Relaxed structures: Fm-3m Na2Se(110) on R-3m SrNiF6(10-10)

3 cells of Na2Se(110) on 2 of SrNiF6(10-10), with [001] along [0001]; the film is strained by −1.4% and −2.0% in the plane and +1.1% along its normal. The learned potential PET-MAD placed the film on the substrate, for up to three pairs of terminations. DFT then relaxed up to 6 Å on each side of the interface, with the rest of the substrate held and the rest of the film rigid, and the same atoms of each slab alone.

The interface (108 F, 48 Na, 18 Ni, 24 Se and 18 Sr atoms), relaxed in r2SCAN+rVV10:
216
Lattice="6.6016 0 0 0 14.0839 0 0 0 51.2" pbc="T T F"
F 4.314 7.032 6.856
F 4.314 14.074 6.856
F 6.526 1.197 7.5
F 6.535 5.847 7.512
F 6.526 8.239 7.5
F 6.535 12.888 7.512
Ni 5.45 0 8.209
Ni 5.45 7.042 8.209
Sr 2.124 0 8.451
Sr 2.124 7.042 8.451
F 4.389 1.268 8.929
F 6.538 3.512 8.935
F 4.393 5.772 8.935
F 4.389 8.31 8.929
F 6.538 10.553 8.935
F 4.393 12.814 8.935
F 2.123 2.315 9.477
F 2.119 4.729 9.471
F 2.123 9.357 9.477
F 2.119 11.771 9.471
F 6.509 0.005 9.664
F 6.509 7.047 9.664
Ni 1.083 3.522 10.266
Ni 1.083 10.564 10.266
Sr 4.429 3.521 10.362
Sr 4.429 10.563 10.362
F 0.07 2.296 11.047
F 0.068 4.75 11.041
F 2.215 7.038 10.986
F 0.07 9.338 11.047
F 0.068 11.791 11.041
F 2.215 14.08 10.986
F 2.225 3.526 11.646
F 2.225 10.567 11.646
F 4.356 1.223 11.664
F 4.36 5.82 11.668
F 4.356 8.264 11.664
F 4.36 12.862 11.668
Ni 3.297 0 12.395
Sr 6.588 0 12.371
Ni 3.297 7.042 12.395
Sr 6.588 7.042 12.371
F 4.428 3.521 13.006
F 4.428 10.563 13.006
F 2.228 1.227 13.099
F 2.228 5.815 13.099
F 2.228 8.269 13.099
F 2.228 12.857 13.099
F 6.575 2.294 13.714
F 6.575 4.748 13.714
F 6.575 9.336 13.714
F 6.575 11.79 13.714
F 4.374 0 13.807
F 4.374 7.042 13.807
Sr 2.2 3.521 14.423
Ni 5.501 3.521 14.423
Sr 2.2 10.563 14.423
Ni 5.501 10.563 14.423
F 0.027 0 15.039
F 0.027 7.042 15.039
F 4.428 2.294 15.132
F 4.428 4.748 15.132
F 4.428 9.336 15.132
F 4.428 11.79 15.132
F 2.174 1.227 15.747
F 2.174 5.815 15.747
F 2.174 8.269 15.747
F 2.174 12.857 15.747
F 6.575 3.521 15.84
F 6.575 10.563 15.84
Ni 1.1 0 16.456
Sr 4.401 0 16.456
Ni 1.1 7.042 16.456
Sr 4.401 7.042 16.456
F 2.228 3.521 17.072
F 2.228 10.563 17.072
F 0.027 1.227 17.165
F 0.027 5.815 17.165
F 0.027 8.269 17.165
F 0.027 12.857 17.165
F 4.374 2.294 17.78
F 4.374 4.748 17.78
F 4.374 9.336 17.78
F 4.374 11.79 17.78
F 2.174 0 17.873
F 2.174 7.042 17.873
Sr 0 3.521 18.489
Ni 3.301 3.521 18.489
Sr 0 10.563 18.489
Ni 3.301 10.563 18.489
F 4.428 0 19.105
F 4.428 7.042 19.105
F 2.228 2.294 19.197
F 2.228 4.748 19.197
F 2.228 9.336 19.197
F 2.228 11.79 19.197
F 6.575 1.227 19.813
F 6.575 5.815 19.813
F 6.575 8.269 19.813
F 6.575 12.857 19.813
F 4.397 3.516 19.888
F 4.391 10.568 19.901
Ni 5.519 0.001 20.534
Ni 5.493 7.04 20.514
Sr 2.189 7.052 20.499
Sr 2.235 14.071 20.502
F 4.445 1.216 21.326
F 4.396 5.828 21.285
F 4.415 8.261 21.262
F 6.599 10.604 21.302
F 4.483 12.86 21.33
F 6.5 3.496 21.362
F 2.17 9.312 21.838
F 2.185 11.816 21.829
F 0.075 0.006 21.922
F 2.054 4.738 21.889
F 6.582 7.049 21.923
F 2.043 2.215 21.985
Sr 4.196 3.558 22.274
Sr 4.384 10.471 22.394
Ni 1.168 10.594 22.635
Ni 1.015 3.52 22.741
F 2.161 6.992 23.275
F 0.083 9.41 23.516
F 6.468 2.368 23.634
F 6.485 4.746 23.555
F 0.141 11.812 23.605
F 2.467 13.941 23.558
F 2.414 10.613 23.938
F 2.202 3.518 24.066
F 4.276 8.302 24.113
Sr 0.194 0.071 24.292
F 4.238 5.687 24.331
Sr 6.445 7.073 24.317
Ni 3.055 7.073 24.8
F 4.514 1.323 24.915
F 4.665 12.841 24.997
Na 5.246 3.606 25.326
Ni 3.362 14.048 25.311
F 1.84 8.352 25.442
F 1.83 5.931 25.571
Na 1.044 10.733 25.575
F 2.076 1.117 25.824
F 2.336 12.707 26.042
F 3.892 7.181 26.375
Na 4.189 11.728 27.094
Na 1.726 2.616 27.33
Na 1.811 7.21 27.425
Se 6.485 13.878 27.425
Se 6.497 4.771 27.585
F 4.618 14.034 27.576
Se 6.279 9.531 27.668
Na 5.066 7.078 28.096
Na 4.625 0.114 29.861
Na 4.685 4.553 29.899
Na 1.364 9.526 29.948
Se 2.924 2.373 30.023
Na 1.375 4.774 30.017
Na 4.661 9.541 30.035
Se 3.042 11.818 30.01
Na 1.34 14.073 29.984
Se 3.041 7.104 30.066
Se 6.294 0.054 32.41
Na 1.354 2.402 32.41
Na 4.629 2.402 32.409
Se 6.294 4.749 32.41
Na 1.354 7.097 32.41
Na 4.629 7.096 32.409
Se 6.294 9.443 32.41
Na 1.354 11.792 32.41
Na 4.629 11.791 32.409
Na 1.328 0.055 34.817
Na 4.655 0.055 34.818
Se 2.993 2.401 34.818
Na 1.328 4.749 34.817
Na 4.655 4.75 34.818
Se 2.993 7.096 34.818
Na 1.328 9.444 34.817
Na 4.655 9.444 34.818
Se 2.993 11.791 34.818
Se 6.294 0.054 37.225
Na 1.354 2.402 37.225
Na 4.629 2.402 37.224
Se 6.294 4.749 37.225
Na 1.354 7.097 37.225
Na 4.629 7.096 37.224
Se 6.294 9.443 37.225
Na 1.354 11.792 37.225
Na 4.629 11.791 37.224
Na 1.328 0.055 39.631
Na 4.655 0.055 39.632
Se 2.993 2.401 39.632
Na 1.328 4.749 39.631
Na 4.655 4.75 39.632
Se 2.993 7.096 39.632
Na 1.328 9.444 39.631
Na 4.655 9.444 39.632
Se 2.993 11.791 39.632
Na 1.367 2.402 42.021
Na 4.608 2.402 42.026
Na 1.367 7.096 42.021
Na 4.608 7.096 42.026
Na 1.367 11.791 42.021
Na 4.608 11.791 42.026
Se 6.291 0.055 42.1
Se 6.291 4.75 42.1
Se 6.291 9.444 42.1
Na 1.45 0.057 44.383
Na 4.52 0.056 44.381
Se 2.985 2.402 44.391
Na 1.45 4.751 44.383
Na 4.52 4.751 44.381
Se 2.985 7.097 44.391
Na 1.45 9.446 44.383
Na 4.52 9.445 44.381
Se 2.985 11.791 44.391

The strained slab of Fm-3m Na2Se(110) alone (48 Na and 24 Se atoms), relaxed in r2SCAN+rVV10:
72
Lattice="6.6016 0 0 0 14.0839 0 0 0 30.24" pbc="T T F"
Se 6.328 0.055 6.752
Na 1.256 2.403 6.768
Na 4.794 2.403 6.759
Se 6.326 4.75 6.751
Na 1.257 7.099 6.762
Na 4.792 7.097 6.764
Se 6.325 9.445 6.751
Na 1.258 11.79 6.762
Na 4.792 11.794 6.765
Se 3.03 2.401 9.048
Se 3.027 7.096 9.048
Se 3.028 11.79 9.049
Na 1.353 0.052 9.117
Na 4.704 0.054 9.118
Na 1.352 4.748 9.116
Na 4.703 4.748 9.119
Na 1.348 9.442 9.115
Na 4.701 9.443 9.12
Se 6.332 0.052 11.509
Na 1.393 2.401 11.509
Na 4.668 2.4 11.508
Se 6.332 4.747 11.509
Na 1.393 7.095 11.509
Na 4.668 7.095 11.508
Se 6.332 9.441 11.509
Na 1.393 11.79 11.509
Na 4.668 11.789 11.508
Na 1.367 0.053 13.915
Na 4.694 0.053 13.916
Se 3.031 2.4 13.916
Na 1.367 4.747 13.915
Na 4.694 4.748 13.916
Se 3.031 7.094 13.916
Na 1.367 9.442 13.915
Na 4.694 9.443 13.916
Se 3.031 11.789 13.916
Se 6.332 0.052 16.324
Na 1.393 2.401 16.324
Na 4.668 2.4 16.323
Se 6.332 4.747 16.324
Na 1.393 7.095 16.324
Na 4.668 7.095 16.323
Se 6.332 9.441 16.324
Na 1.393 11.79 16.324
Na 4.668 11.789 16.323
Na 1.367 0.053 18.73
Na 4.694 0.053 18.731
Se 3.031 2.4 18.731
Na 1.367 4.747 18.73
Na 4.694 4.748 18.731
Se 3.031 7.094 18.731
Na 1.367 9.442 18.73
Na 4.694 9.443 18.731
Se 3.031 11.789 18.731
Na 1.405 2.4 21.12
Na 4.646 2.4 21.124
Na 1.405 7.095 21.12
Na 4.646 7.094 21.124
Na 1.405 11.789 21.12
Na 4.646 11.789 21.124
Se 6.329 0.053 21.199
Se 6.329 4.748 21.199
Se 6.329 9.442 21.199
Na 1.488 0.055 23.481
Na 4.558 0.054 23.479
Se 3.023 2.4 23.489
Na 1.488 4.749 23.481
Na 4.558 4.749 23.479
Se 3.023 7.095 23.489
Na 1.488 9.444 23.481
Na 4.558 9.444 23.479
Se 3.023 11.789 23.489
